Relaxed point defects in V2SiO4 (Pnma)

Each is one defect in a periodic cell, named by the atoms that it adds and removes. Nearby atoms may have rearranged, and its site needn't be the most stable one. Unless it was free, the lattice is the bulk crystal's, which may come from another functional.

One Si vacancy (O64Si15V32, net moment 2 μB), relaxed in r2SCAN+U:
111
Lattice="0 6.0762 -9.7232 0 0 -19.4463 -10.4847 -12.1524 9.7232" pbc="T T T"
Si -0.964 4.584 -26.385
O -1.665 3.275 -25.665
O -0.978 4.534 -23.129
V -2.39 1.515 -21.835
Si -0.977 4.515 -21.51
O -1.657 3.222 -20.758
O -6.915 -2.886 -20.498
O -4.721 -1.534 -20.456
Si -6.237 -1.554 -19.793
V -2.858 -1.506 -19.407
V -10.416 -6.017 -19.344
V -7.767 -4.542 -19.334
O -0.816 1.522 -18.482
O -3.571 0.229 -18.387
O -0.966 4.477 -18.282
O -6.234 -1.523 -18.176
V -2.338 1.522 -17.081
V -5.285 -3.048 -17.002
V -5.231 -0.004 -17.011
Si -0.96 4.499 -16.66
O -9.932 -7.575 -16.011
O -1.674 -0.196 -15.956
O -1.649 3.213 -15.917
O -4.239 -4.528 -15.84
O -6.93 -6.223 -15.652
O -6.984 -2.842 -15.641
O -4.748 -1.536 -15.578
Si -6.274 -1.524 -14.938
V -7.728 -4.569 -14.652
V -2.854 -1.507 -14.56
Si -4.271 -4.534 -14.223
O -5.808 -4.549 -13.598
O -3.581 -3.239 -13.479
O -3.528 0.236 -13.523
O -0.988 4.553 -13.393
O -6.267 -1.492 -13.319
O -8.766 -5.894 -13.182
O -0.493 1.517 -13.121
V -5.214 0.025 -12.166
V -8.097 -7.64 -12.147
V -5.238 -6.072 -12.15
V -5.298 -3.02 -12.143
V -2.367 1.515 -12.113
Si -0.983 4.57 -11.775
O -9.96 -7.661 -11.087
O -1.687 -0.252 -11.084
O -4.27 -4.531 -10.988
O -1.666 3.262 -11.045
O -9.491 -10.648 -10.887
O -6.939 -6.33 -10.795
O -6.961 -2.76 -10.756
O -4.724 -1.498 -10.731
Si -6.24 -1.452 -10.064
V -7.621 -4.555 -9.747
V -2.854 -1.525 -9.689
V -0.026 -0.026 -9.705
V -10.417 -9.214 -9.62
Si -4.272 -4.54 -9.37
O -8.728 -9.129 -8.725
O -5.785 -4.56 -8.706
O -3.558 0.237 -8.663
O -3.595 -3.236 -8.632
O -0.959 4.585 -8.561
O -8.79 -5.88 -8.375
O -6.227 -1.468 -8.445
O -0.512 1.517 -8.294
V -8.132 -7.692 -7.416
V -5.287 -3.029 -7.282
V -5.213 0.023 -7.279
V -2.376 1.516 -7.262
O -9.924 -7.607 -6.3
O -1.684 -0.262 -6.254
O -4.221 -4.538 -6.143
O -6.974 -6.324 -5.974
O -6.998 -2.751 -5.939
O -4.74 -1.509 -5.856
O -9.384 -10.687 -5.728
Si -6.263 -1.481 -5.211
V -10.452 -12.113 -4.877
V -7.623 -4.549 -4.914
V -0.021 -0.02 -4.869
V -10.406 -9.132 -4.84
V -2.85 -1.519 -4.836
Si -4.229 -4.541 -4.528
O -5.757 -4.554 -3.889
O -3.547 -3.247 -3.771
O -3.561 0.237 -3.793
O -6.258 -1.497 -3.593
O -8.801 -5.87 -3.518
O -8.7 -9.385 -3.436
O -0.527 1.519 -3.438
Si -9.468 -10.669 -2.74
V -8.1 -7.577 -2.431
V -5.264 -3.041 -2.446
O -9.956 -7.545 -1.371
O -4.247 -4.531 -1.265
O -1.67 -0.207 -1.323
O -9.486 -10.665 -1.126
O -6.909 -6.211 -1.08
V -10.444 -9.113 0.019
Si -4.278 -4.54 0.351
O -8.757 -6.07 0.966
O -5.805 -4.559 1.011
O -3.585 -3.246 1.098
O -8.766 -9.348 1.382
Si -9.478 -10.653 2.087
V -8.138 -7.508 2.305
O -9.488 -10.659 3.702
V -10.447 -9.11 4.857
O -8.776 -9.354 6.232
Si -9.496 -10.65 6.936
